Relaxed structures from a DFT study of an O vacancy in a stack of amorphous HfO2 between TiN(001) electrodes

They can include metastable forms and reference structures, such as a clean host or a free molecule. Learned potentials proposed many of the starting structures, and made any amorphous part.

A periodic cell (Hf53N65O106Ti65), relaxed in r2SCAN:
289
Lattice="10.79 0 0 0 10.79 0 -0.3902 -0.1193 27.2244" pbc="T T T"
Ti 5.661 5.67 0.034
N 1.105 6.913 0.034
N 9.384 8.617 -0.002
N 0.279 0.291 0.069
Ti 2.354 0.704 0.062
N 4.438 1.137 0.059
Ti 6.498 1.656 0.071
N 8.588 1.963 0.068
Ti 10.653 2.288 0.091
Ti 8.123 4.041 0.059
Ti 1.574 4.884 0.058
N 7.736 6.118 0.053
Ti 9.817 6.525 0.084
Ti 3.175 7.317 0.056
Ti 7.297 8.112 0.066
Ti 0.697 9.014 0.109
Ti 4.831 9.88 0.082
Ti 9.032 10.746 0.111
N 2.362 0.711 2.143
Ti 4.438 1.123 2.136
N 6.506 1.551 2.139
N 10.663 2.368 2.13
Ti 1.959 2.777 2.109
N 4.018 3.205 2.096
Ti 6.086 3.612 2.104
N 8.162 4.035 2.128
Ti 10.252 4.449 2.09
N 1.534 4.852 2.115
Ti 3.586 5.282 2.091
N 5.67 5.693 2.1
Ti 7.743 6.114 2.142
N 9.824 6.52 2.141
Ti 1.116 6.919 2.146
N 3.19 7.346 2.116
Ti 5.272 7.771 2.115
N 7.332 8.186 2.119
Ti 9.403 8.588 2.079
Ti 2.782 9.423 2.068
N 4.844 9.844 2.143
Ti 6.905 10.278 2.068
Ti 0.286 0.307 2.167
Ti 8.586 1.96 2.154
N 0.701 9.009 2.161
N 8.999 10.68 2.151
N 8.588 1.953 4.25
Ti 10.661 2.369 4.225
N 1.946 2.786 4.233
Ti 4.019 3.208 4.219
N 6.092 3.617 4.219
Ti 8.17 4.029 4.231
N 10.249 4.445 4.225
Ti 1.544 4.857 4.213
N 3.604 5.274 4.226
Ti 5.667 5.693 4.218
N 7.76 6.107 4.234
N 1.118 6.935 4.232
Ti 3.189 7.363 4.221
N 5.272 7.769 4.209
Ti 7.353 8.198 4.239
N 9.419 8.598 4.249
Ti 0.702 9.022 4.249
N 2.78 9.43 4.244
Ti 4.854 9.838 4.241
N 6.927 10.257 4.24
N 0.288 0.298 4.273
Ti 2.366 0.7 4.268
N 4.434 1.13 4.255
Ti 6.514 1.528 4.256
Ti 9.837 6.527 4.255
Ti 9 10.664 4.277
N 4.018 3.2 6.333
Ti 6.097 3.603 6.322
N 8.178 4.021 6.332
Ti 10.268 4.445 6.34
N 5.689 5.69 6.303
Ti 7.772 6.095 6.341
Ti 1.104 6.94 6.314
N 3.201 7.354 6.315
Ti 5.298 7.779 6.303
N 7.365 8.18 6.338
Ti 0.289 0.312 6.38
N 2.355 0.73 6.371
Ti 4.428 1.151 6.396
N 6.517 1.533 6.351
Ti 8.585 1.958 6.35
N 10.658 2.372 6.385
Ti 1.932 2.783 6.353
N 1.536 4.862 6.37
Ti 3.617 5.251 6.375
N 9.846 6.514 6.354
Ti 9.444 8.587 6.396
N 0.707 9.021 6.355
Ti 2.777 9.449 6.42
N 4.859 9.849 6.352
Ti 6.934 10.245 6.397
N 9.007 10.668 6.393
Ti 3.211 7.327 8.29
Ti 2.305 0.769 8.43
Ti 6.532 1.523 8.405
Ti 4.026 3.278 8.402
N 6.1 3.606 8.376
Ti 8.172 3.946 8.385
N 10.26 4.441 8.439
Ti 5.691 5.716 8.354
Ti 9.937 6.48 8.422
N 1.143 6.952 8.42
N 5.288 7.772 8.401
Ti 7.36 8.2 8.394
Ti 0.704 8.985 8.402
Ti 4.913 9.781 8.4
N 8.56 1.934 8.506
Ti 10.642 2.43 8.535
N 1.928 2.807 8.463
Ti 1.501 4.861 8.503
N 3.616 5.316 8.53
N 7.786 6.079 8.463
N 2.809 9.403 8.546
Ti 9.005 10.688 8.47
N 0.295 0.318 8.568
N 4.419 1.159 8.55
N 9.476 8.584 8.572
N 6.937 10.216 8.597
O 5.72 5.737 10.401
O 10.345 2.267 10.521
O 8.143 3.992 10.452
O 7.612 8.102 10.459
O 0.747 9.216 10.523
O 2.42 0.562 10.641
O 6.506 1.298 10.567
O 4.046 3.332 10.606
O 1.667 5.168 10.58
Hf 7.686 5.931 10.604
O 9.81 6.454 10.579
O 4.781 10.034 10.64
Hf 4.42 1.403 10.707
Hf 3.766 5.333 10.723
Hf 2.829 9.235 10.668
O 8.985 10.63 10.702
O 3.408 7.368 11.141
Hf 9.717 8.455 11.117
Hf 0.297 0.573 11.213
Hf 6.779 9.855 11.209
Hf 8.277 2.185 11.286
Hf 0.583 5.564 12.197
O 5.711 8.444 12.512
O 7.623 6.069 12.64
O 8.345 8.965 12.59
O 10.546 7.401 12.737
O 1.268 1.389 12.801
O 4.178 1.613 12.787
O 9.572 1.562 12.848
O 7.218 3.007 12.809
O 4.24 5.401 12.806
O 2.624 9.251 12.837
O -0.103 9.912 12.807
O 7.01 0.282 12.883
O 10.025 4.322 12.969
O 1.881 3.999 13.074
Hf 4 7.476 13.293
O 1.923 6.613 13.561
Hf 2.764 0.429 13.75
Hf 3.794 3.597 13.69
Hf 8.952 10.621 13.746
Hf 7.199 7.729 13.753
Hf 7.809 4.485 13.897
Hf 0.38 2.864 13.996
Hf 0.878 8.448 14.098
Hf 6.069 0.75 14.69
O 5.51 7.158 14.698
O 4.427 10.302 14.677
O 2.448 2.182 14.854
O 7.342 9.391 14.88
O 5.014 2.379 15.125
O 6.31 4.707 15.129
O 1.706 10.144 15.15
O 8.269 6.469 15.236
O 3.046 7.904 15.225
O 8.046 1.013 15.273
O 9.043 3.824 15.348
O 9.863 9.631 15.353
O -0.079 1.543 15.532
O 3.446 4.53 15.46
O 0.628 4.667 15.472
Hf 2.105 6.032 15.677
O 0.346 7.204 15.767
Hf 9.785 5.547 16.383
Hf 6.292 6.24 16.419
Hf 3.95 9.433 16.497
Hf 3.543 2.646 16.605
O 6.087 10.709 16.641
Hf 9.063 2.303 16.666
Hf 8.106 9.761 16.701
Hf 0.455 10.623 16.667
O 3.394 0.671 17.097
O 5.006 7.825 17.219
O 9.378 0.456 17.511
O 7.553 7.911 17.485
O 7.345 2.413 17.627
O 10.216 3.598 17.734
O 5.048 5.17 17.731
O 7.787 5.253 17.668
O 2.221 6.444 17.737
O 2.097 9.299 17.725
O 4.952 2.564 18.03
O 2.393 3.625 17.991
O 10.234 9.128 17.961
O 1.109 1.085 18.112
O 10.161 6.427 18.259
O 4.599 9.909 18.546
Hf 5.922 0.901 18.622
Hf 0.885 7.795 18.596
Hf 6.431 3.898 18.663
O 7.451 10.247 18.701
Hf 6.096 8.482 18.868
Hf 3.397 5.266 19
Hf 2.748 0.085 19.061
Hf 0.751 2.871 19.119
Hf 8.454 6.431 19.431
Hf 9.524 10.354 19.534
O 6.425 6.671 19.71
O 9.791 1.549 19.83
O 6.901 2.089 20.022
O 8.523 8.464 20.108
O 0.673 9.924 20.091
O 4.45 1.047 20.21
O 4.808 4.164 20.181
O 7.665 4.572 20.251
O 1.944 1.569 20.426
O 2.132 4.285 20.409
O 3.929 6.694 20.355
O 1.252 7.049 20.424
O 10.385 3.811 20.533
O 6.002 9.414 20.684
Hf 8.58 2.797 20.849
O 3.067 9.616 20.782
O 9.502 6.262 21.172
Hf 3.447 2.817 21.479
Hf 0.536 5.295 21.54
Hf 5.663 5.557 21.565
Hf 1.469 -0.059 21.814
Hf 2.865 7.601 21.846
Hf 4.71 10.431 21.849
O 9.125 10.592 21.777
Hf 7.672 9.089 21.881
O 6.821 7.211 22.25
O 3.271 0.952 22.564
O 8.403 2.356 22.749
O 4.887 3.547 22.7
O 2.156 3.534 22.936
O 1.774 6.195 22.871
O 4.259 6.23 22.897
O 4.326 8.677 22.866
O 6.961 4.87 23.016
Hf 8.532 6.179 22.995
O 1.711 9.126 22.955
O 6.459 10.418 22.976
O 0.527 1.179 23.053
O 10.049 4.762 23.09
O 9.018 8.18 23.105
Hf 9.412 0.97 23.581
Hf 2.941 5.176 24.359
Hf 5.91 3.619 24.546
Hf 5.016 7.551 24.539
Hf 1.668 2.367 24.63
O 10.311 2.282 25.048
O 9.203 6.36 25.028
Hf 2.247 9.297 24.989
O 8.531 10.501 24.95
O 6.074 1.625 25.067
O 3.559 3.265 25.101
Hf 9.797 4.305 25.092
O 5.083 5.504 25.109
O 2.986 7.246 25.066
O 6.889 8.256 25.051
Hf 9.155 8.441 25.117
Hf 6.358 10.46 25.064
O 2.073 0.504 25.193
O 7.821 3.87 25.225
O 1.15 4.523 25.158
O 0.28 8.926 25.227
O 4.476 9.577 25.174
N 1.559 2.623 27.096
N 5.689 3.532 27.097
N 4.886 7.633 27.123
Ti 3.635 3.064 27.217
N 9.858 4.314 27.202
N 3.192 5.159 27.177
N 2.382 9.286 27.156
N 6.528 10.19 27.175

A periodic cell (Hf53N65O105Ti65), relaxed in HSE06:
288
Lattice="10.79 0 0 0 10.79 0 -0.3902 -0.1193 27.2244" pbc="T T T"
Ti 4.021 3.181 0.04
N 10.228 4.421 0.016
N 9.342 8.628 0.012
N 0.257 0.29 0.084
Ti 2.319 0.712 0.108
N 4.419 1.136 0.096
Ti 6.482 1.659 0.103
N 8.569 1.949 0.122
Ti 8.081 4.057 0.111
Ti 1.57 4.858 0.117
Ti 5.604 5.655 0.095
N 7.726 6.111 0.088
Ti 9.816 6.565 0.09
N 1.074 6.916 0.067
Ti 3.102 7.345 0.101
Ti 7.323 8.096 0.114
Ti 0.611 9.039 0.134
Ti 4.848 9.919 0.108
Ti 10.623 2.243 0.157
Ti 9.016 10.717 0.153
Ti 1.911 2.792 2.116
N 3.996 3.209 2.107
Ti 6.094 3.592 2.085
Ti 10.208 4.456 2.114
N 1.508 4.853 2.134
Ti 3.557 5.317 2.065
N 5.655 5.695 2.128
N 3.163 7.34 2.145
Ti 5.25 7.801 2.137
N 7.316 8.181 2.14
Ti 9.391 8.553 2.057
Ti 2.79 9.404 2.057
Ti 6.847 10.282 2.055
Ti 0.275 0.315 2.199
N 2.338 0.711 2.162
Ti 4.415 1.09 2.175
N 6.489 1.544 2.163
Ti 8.583 1.977 2.19
N 10.637 2.368 2.151
N 8.14 4.031 2.157
Ti 7.73 6.105 2.18
N 9.802 6.522 2.163
Ti 1.088 6.899 2.18
N 0.684 9.007 2.177
N 4.815 9.843 2.168
N 8.979 10.673 2.165
Ti 10.644 2.334 4.202
N 1.927 2.779 4.234
Ti 4.014 3.233 4.22
N 6.079 3.607 4.222
Ti 8.114 4.027 4.241
N 10.229 4.444 4.23
Ti 1.574 4.844 4.18
N 3.579 5.276 4.218
Ti 5.604 5.687 4.206
N 7.742 6.105 4.241
N 1.1 6.936 4.235
Ti 3.175 7.351 4.228
N 5.255 7.769 4.205
Ti 0.67 9.054 4.235
N 2.765 9.43 4.249
Ti 4.832 9.819 4.249
N 6.902 10.253 4.246
N 0.272 0.298 4.282
Ti 2.332 0.693 4.27
N 4.414 1.122 4.255
Ti 6.508 1.498 4.277
N 8.569 1.949 4.251
Ti 9.834 6.558 4.299
Ti 7.329 8.21 4.264
N 9.401 8.591 4.253
Ti 8.999 10.642 4.319
N 6.506 1.534 6.338
Ti 8.552 1.98 6.336
Ti 1.923 2.768 6.336
N 4.001 3.194 6.288
Ti 6.066 3.577 6.314
N 8.159 4.019 6.327
Ti 10.26 4.477 6.322
N 1.521 4.856 6.348
N 5.67 5.687 6.29
Ti 7.776 6.072 6.321
N 9.825 6.505 6.349
Ti 1.061 6.924 6.284
N 3.181 7.353 6.309
Ti 5.295 7.792 6.281
N 7.355 8.173 6.334
N 0.684 9.016 6.345
N 4.848 9.831 6.338
Ti 0.274 0.306 6.363
N 2.338 0.732 6.35
Ti 4.428 1.12 6.353
N 10.638 2.366 6.376
Ti 3.59 5.254 6.39
Ti 9.435 8.543 6.421
Ti 2.756 9.463 6.445
Ti 6.909 10.258 6.424
N 8.99 10.662 6.388
Ti 4.008 3.277 8.253
Ti 5.632 5.707 8.33
Ti 3.205 7.295 8.257
Ti 2.267 0.766 8.392
Ti 6.532 1.498 8.372
N 1.92 2.809 8.445
N 6.076 3.592 8.368
Ti 8.129 3.922 8.357
N 10.249 4.434 8.4
N 7.759 6.076 8.445
Ti 9.935 6.477 8.376
N 1.131 6.946 8.395
N 5.266 7.766 8.39
Ti 7.307 8.198 8.355
Ti 0.733 8.979 8.388
Ti 4.868 9.765 8.383
Ti 9.029 10.701 8.426
N 0.295 0.316 8.541
N 8.548 1.932 8.503
Ti 10.624 2.442 8.504
Ti 1.527 4.845 8.474
N 3.597 5.279 8.546
N 2.805 9.391 8.542
N 4.391 1.189 8.565
N 9.476 8.582 8.6
N 6.915 10.202 8.636
O 8.148 4.002 10.415
O 5.692 5.692 10.379
O 7.575 8.094 10.426
O 6.486 1.348 10.521
O 10.364 2.271 10.485
O 0.745 9.239 10.52
O 2.419 0.574 10.604
O 1.653 5.171 10.554
Hf 7.652 5.932 10.564
O 9.782 6.433 10.555
Hf 2.832 9.253 10.645
O 4.778 10.065 10.616
Hf 4.412 1.406 10.713
Hf 3.745 5.324 10.746
O 8.989 10.655 10.678
Hf 9.682 8.464 10.993
O 3.398 7.362 11.136
Hf 6.797 9.902 11.083
Hf 0.325 0.588 11.2
Hf 8.29 2.196 11.236
O 3.989 3.324 11.264
Hf 0.515 5.602 12.124
O 5.681 8.469 12.499
O 8.353 8.992 12.529
O 7.577 6.121 12.628
O 10.532 7.45 12.646
O 7.08 0.358 12.754
O 4.339 1.248 12.847
O 1.355 1.383 12.792
O 9.656 1.605 12.793
O 7.267 3.061 12.769
O 4.241 5.465 12.813
O -0.077 9.963 12.824
O 2.645 9.242 12.873
O 1.82 4.054 13.022
O 10.004 4.364 13.014
Hf 3.996 7.451 13.242
Hf 3.752 3.519 13.475
O 1.864 6.608 13.507
Hf 7.176 7.818 13.704
Hf 8.951 10.675 13.659
Hf 2.783 0.441 13.883
Hf 0.446 2.883 13.908
Hf 7.804 4.536 13.867
Hf 0.886 8.444 13.99
Hf 6.054 0.786 14.527
O 2.538 2.255 14.798
O 5.518 7.303 14.769
O 7.279 9.569 14.769
O 5.073 2.495 14.919
O 4.388 10.372 15.01
O 8.06 1.221 15.105
O 6.33 4.79 15.159
O 8.241 6.577 15.207
O 3.013 7.812 15.177
O 1.681 10.098 15.214
O 3.486 4.652 15.277
O 8.964 3.973 15.425
O 9.775 9.79 15.357
O -0.054 1.642 15.547
O 0.556 4.681 15.553
Hf 2.04 5.98 15.645
O 0.299 7.251 15.662
Hf 9.733 5.718 16.355
Hf 6.336 6.314 16.407
Hf 9.166 2.332 16.51
Hf 3.842 9.091 16.483
O 6.345 0.269 16.586
Hf 4.178 3.218 16.628
Hf 8.044 9.912 16.62
Hf 0.42 10.619 16.681
O 7.444 8.09 17.25
O 4.927 7.654 17.326
O 6.066 2.811 17.445
O 9.316 0.576 17.541
O 4.902 5.023 17.648
O 7.94 5.267 17.649
O 3.966 1.43 17.679
O 2.23 6.559 17.701
O 2.178 9.394 17.736
O 10.211 3.413 17.823
O 10.292 9.21 17.938
O 1.313 1.063 18.004
O 2.545 3.764 17.971
O 10.2 6.534 18.289
O 4.702 9.917 18.336
Hf 5.942 1.005 18.456
Hf 0.93 7.886 18.708
O 7.404 10.286 18.726
Hf 6.511 4.22 18.832
Hf 6.163 8.461 18.848
Hf 2.994 0.225 18.98
Hf 0.942 2.848 19.015
Hf 3.309 5.412 19.108
O 6.516 6.48 19.271
O 7.314 2.302 19.465
Hf 9.48 10.335 19.546
Hf 8.589 6.425 19.574
O 10.076 1.421 19.929
O 8.434 8.411 19.991
O 4.718 1.059 20.243
O 4.908 4.165 20.166
O 0.548 9.59 20.184
O 1.593 6.823 20.324
O 2.069 1.514 20.362
O -0.237 3.808 20.438
O 7.82 4.628 20.444
O 2.269 4.213 20.451
O 4.177 6.646 20.529
Hf 8.822 2.794 20.725
O 5.949 9.251 20.688
O 3.12 9.655 20.699
O 9.792 6.31 21.209
Hf 3.459 2.764 21.581
Hf 0.687 5.149 21.658
Hf 5.625 5.447 21.748
O 9.006 10.496 21.65
Hf 1.481 10.631 21.717
O 7.058 6.974 21.816
Hf 2.977 7.56 21.945
Hf 7.634 9.014 21.867
Hf 4.748 10.395 21.853
O 3.308 0.92 22.534
O 8.438 2.29 22.561
O 4.921 3.584 22.715
O 2.073 3.473 22.918
Hf 8.6 6.113 22.944
O 1.836 6.19 22.942
O 4.414 8.653 22.909
O 1.811 9.107 22.931
O 0.496 1.002 23
O 6.483 10.382 22.955
O 10.047 4.648 23.074
O 4.296 6.24 23.065
O 8.94 8.126 23.115
O 6.94 4.961 23.253
Hf 9.405 0.966 23.562
Hf 2.921 5.235 24.579
Hf 1.639 2.38 24.706
Hf 5.902 3.635 24.7
Hf 4.97 7.578 24.766
O 8.521 10.488 24.904
O 10.281 2.264 24.988
O 9.214 6.322 25.007
O 6.872 8.256 25.026
O 6.056 1.618 25.071
O 3.527 3.277 25.113
O 2.914 7.284 25.141
Hf 9.118 8.408 25.137
Hf 2.196 9.326 25.052
Hf 6.355 10.463 25.084
O 2.048 0.527 25.223
Hf 9.766 4.296 25.156
O 1.105 4.513 25.187
O 5.05 5.52 25.227
O 0.245 8.931 25.225
O 4.444 9.619 25.21
O 7.824 3.785 25.294
N 1.532 2.617 27.092
N 5.664 3.532 27.087
N 3.147 5.171 27.128
N 4.874 7.649 27.117
N 2.355 9.308 27.184
N 6.522 10.192 27.182

A periodic cell (Hf53N65O105Ti65), relaxed in HSE06:
288
Lattice="10.79 0 0 0 10.79 0 -0.3902 -0.1193 27.2244" pbc="T T T"
Ti 4.086 3.233 0.043
N 10.294 4.452 0.013
N 5.311 7.787 0.001
N 9.393 8.659 0.009
N 0.324 0.305 0.074
Ti 2.381 0.699 0.077
N 4.481 1.145 0.085
Ti 6.556 1.663 0.081
N 8.618 1.976 0.105
Ti 10.68 2.266 0.143
Ti 8.145 4.076 0.108
Ti 1.646 4.929 0.099
Ti 5.651 5.724 0.075
N 7.782 6.144 0.082
Ti 9.865 6.594 0.075
N 1.137 6.937 0.064
Ti 3.229 7.338 0.092
Ti 7.339 8.108 0.101
Ti 0.69 9.06 0.13
Ti 4.911 9.889 0.103
Ti 9.073 10.755 0.155
Ti 2.825 9.449 2.038
N 10.69 2.392 2.141
Ti 1.974 2.783 2.099
N 4.052 3.227 2.098
Ti 6.143 3.596 2.084
N 8.2 4.052 2.15
Ti 10.276 4.504 2.099
N 1.567 4.868 2.124
Ti 3.605 5.319 2.07
N 5.71 5.711 2.111
N 3.221 7.366 2.133
N 7.368 8.204 2.134
Ti 9.459 8.568 2.059
Ti 6.903 10.322 2.051
Ti 0.323 0.324 2.194
N 2.39 0.73 2.153
Ti 4.476 1.115 2.152
N 6.546 1.566 2.162
Ti 8.634 2.008 2.173
Ti 7.797 6.115 2.173
N 9.857 6.542 2.162
Ti 1.133 6.926 2.179
Ti 5.311 7.815 2.172
N 0.742 9.028 2.175
N 4.867 9.857 2.161
N 9.037 10.698 2.163
N 4.461 1.144 4.247
Ti 10.69 2.35 4.193
N 1.984 2.797 4.233
Ti 4.057 3.248 4.164
N 6.121 3.625 4.223
Ti 8.175 4.034 4.218
N 10.276 4.465 4.225
Ti 1.614 4.863 4.183
N 3.628 5.288 4.229
Ti 5.653 5.721 4.216
N 7.789 6.124 4.24
N 1.146 6.956 4.229
Ti 3.234 7.369 4.226
N 5.304 7.785 4.211
Ti 0.73 9.077 4.225
N 2.81 9.449 4.241
Ti 4.871 9.821 4.245
N 6.95 10.269 4.243
N 0.322 0.313 4.277
Ti 2.38 0.714 4.284
Ti 6.558 1.509 4.297
N 8.612 1.965 4.25
Ti 9.87 6.567 4.306
Ti 7.363 8.232 4.269
N 9.447 8.61 4.254
Ti 9.047 10.678 4.317
N 6.545 1.552 6.338
Ti 1.971 2.789 6.341
N 4.041 3.208 6.306
Ti 6.095 3.595 6.319
N 8.197 4.034 6.328
Ti 10.311 4.492 6.326
N 1.556 4.869 6.346
N 5.714 5.697 6.292
Ti 7.829 6.085 6.327
Ti 1.09 6.943 6.275
N 3.222 7.36 6.301
Ti 5.34 7.79 6.262
N 7.394 8.188 6.341
N 0.723 9.036 6.343
N 4.884 9.86 6.344
Ti 0.298 0.324 6.365
N 2.374 0.753 6.351
Ti 4.466 1.19 6.381
Ti 8.58 2.001 6.353
N 10.68 2.383 6.381
Ti 3.627 5.215 6.41
N 9.864 6.516 6.35
Ti 9.475 8.558 6.413
Ti 2.789 9.481 6.44
Ti 6.953 10.275 6.416
N 9.024 10.682 6.389
Ti 3.243 7.343 8.23
Ti 5.681 5.737 8.328
Ti 2.291 0.765 8.38
Ti 6.571 1.503 8.364
N 1.95 2.823 8.428
Ti 4.04 3.327 8.396
N 6.114 3.614 8.352
Ti 8.199 3.942 8.369
N 10.273 4.449 8.417
Ti 9.953 6.489 8.376
N 1.159 6.963 8.392
N 5.302 7.782 8.39
Ti 7.327 8.217 8.361
Ti 0.765 8.979 8.389
Ti 4.894 9.754 8.376
Ti 9.068 10.717 8.426
N 4.429 1.159 8.522
N 8.581 1.938 8.518
Ti 10.639 2.453 8.507
Ti 1.537 4.867 8.458
N 3.616 5.346 8.513
N 7.798 6.093 8.456
N 2.825 9.417 8.525
N 0.319 0.327 8.562
N 9.502 8.595 8.6
N 6.946 10.216 8.617
O 8.162 4.004 10.434
O 5.723 5.749 10.391
O 7.605 8.112 10.449
O 10.366 2.272 10.533
O 0.747 9.236 10.527
O 6.524 1.303 10.571
Hf 4.43 1.418 10.636
O 4.046 3.35 10.614
O 1.652 5.186 10.588
Hf 7.677 5.938 10.572
O 9.809 6.441 10.584
Hf 2.841 9.245 10.618
O 4.796 10.052 10.629
O 2.428 0.559 10.659
Hf 3.755 5.349 10.66
O 9.003 10.665 10.708
Hf 9.7 8.463 11.027
Hf 6.802 9.898 11.141
Hf 0.31 0.57 11.19
Hf 8.305 2.197 11.244
O 3.434 7.386 11.178
Hf 0.523 5.582 12.152
O 5.719 8.473 12.511
O 8.366 9.007 12.572
O 4.138 1.615 12.75
O 7.644 6.077 12.662
O 10.561 7.444 12.685
O 1.234 1.421 12.814
O 7.229 3.033 12.772
O 4.208 5.383 12.789
O 2.606 9.248 12.829
O 7.018 0.287 12.91
O 9.531 1.601 12.912
O -0.096 9.967 12.863
O 9.971 4.35 13.048
O 1.823 3.985 13.09
Hf 4.001 7.464 13.224
O 1.893 6.599 13.516
Hf 3.733 3.575 13.601
Hf 2.739 0.429 13.684
Hf 7.2 7.77 13.702
Hf 8.952 10.631 13.786
Hf 7.816 4.464 13.879
Hf 0.321 2.858 13.999
Hf 0.901 8.46 14.04
Hf 6.058 0.704 14.646
O 5.521 7.137 14.646
O 4.383 10.325 14.672
O 2.485 2.133 14.903
O 7.375 9.373 14.928
O 5.051 2.365 15.04
O 1.7 10.178 15.148
O 6.316 4.676 15.162
O 3.012 7.902 15.162
O 8.219 6.515 15.343
O 3.454 4.515 15.424
O 9.812 9.669 15.407
O 7.925 1.048 15.462
O 8.925 3.82 15.476
O 0.596 4.644 15.453
O -0.18 1.609 15.597
Hf 2.079 6.006 15.577
O 0.333 7.191 15.727
Hf 6.273 6.227 16.335
Hf 9.791 5.529 16.369
Hf 3.911 9.397 16.437
Hf 3.668 2.684 16.541
O 6.013 10.533 16.619
Hf 0.403 10.648 16.627
Hf 9.02 2.322 16.835
Hf 8.03 9.738 16.824
O 4.893 7.775 17.095
O 3.66 0.756 17.286
O 9.397 0.453 17.539
O 2.05 9.33 17.644
O 10.306 3.593 17.724
O 2.141 6.394 17.657
O 5.337 2.621 17.805
O 4.988 5.305 17.802
O 7.749 5.258 17.76
O 7.349 7.931 17.811
O 1.203 1.117 18.009
O 2.53 3.581 18
O 10.182 9.097 17.975
O 10.138 6.427 18.219
Hf 5.766 0.714 18.431
Hf 0.875 7.787 18.503
O 4.491 9.752 18.55
O 7.741 2.495 18.617
Hf 6.366 4.089 18.788
O 7.485 10.529 18.767
Hf 2.682 0.035 19.026
Hf 3.272 5.249 18.986
Hf 0.832 2.861 19.119
Hf 5.436 7.987 19.072
Hf 8.42 6.748 19.289
Hf 9.556 10.375 19.572
O 10.077 1.52 19.831
O 6.497 6.349 19.913
O 3.861 7.029 19.984
O 0.764 10.004 20.051
O 4.81 1.039 20.209
O 4.616 4.202 20.218
O 8.663 8.551 20.153
O 2.122 1.604 20.361
O 10.318 3.876 20.448
O 1.988 4.35 20.384
O 1.183 7.091 20.361
Hf 8.717 2.769 20.647
O 7.187 4.052 20.626
O 6.011 9.185 20.615
O 3.113 9.669 20.748
O 9.268 6.202 21.104
Hf 0.417 5.405 21.484
Hf 3.446 2.855 21.597
O 9.034 10.634 21.687
Hf 1.566 -0.035 21.833
Hf 5.797 5.291 21.763
Hf 2.83 7.632 21.823
Hf 4.794 10.411 21.774
Hf 7.685 9.071 21.885
O 3.366 0.935 22.497
O 8.492 2.365 22.54
O 6.701 7.19 22.511
O 5.001 3.515 22.725
O 4.173 6.158 22.712
O 1.717 6.223 22.794
O 4.336 8.649 22.764
O 1.769 9.116 22.913
O 6.47 10.374 22.935
O 0.527 1.139 23.009
O 2.231 3.524 23.001
O 10.082 4.852 23.094
Hf 8.535 6.204 23.072
O 9.036 8.191 23.089
O 7.052 4.842 23.229
Hf 9.438 1.063 23.569
Hf 5.139 7.556 24.347
Hf 2.958 5.244 24.363
Hf 5.948 3.612 24.732
Hf 1.727 2.416 24.817
O 8.568 10.523 24.872
O 10.336 2.332 25.017
O 5.088 5.576 25.045
O 3.076 7.272 24.985
O 6.125 1.61 25.073
O 3.61 3.328 25.134
O 9.234 6.391 25.064
O 6.934 8.27 25.081
Hf 9.207 8.482 25.141
Hf 2.313 9.29 25.053
O 4.542 9.534 25.136
Hf 6.403 10.441 25.103
O 2.126 0.518 25.175
Hf 9.845 4.358 25.156
O 1.183 4.595 25.178
O 0.339 8.93 25.229
O 7.893 3.829 25.303
N 1.607 2.639 27.065
N 5.727 3.567 27.067
N 3.235 5.192 27.162
N 2.431 9.302 27.168
N 6.58 10.203 27.195
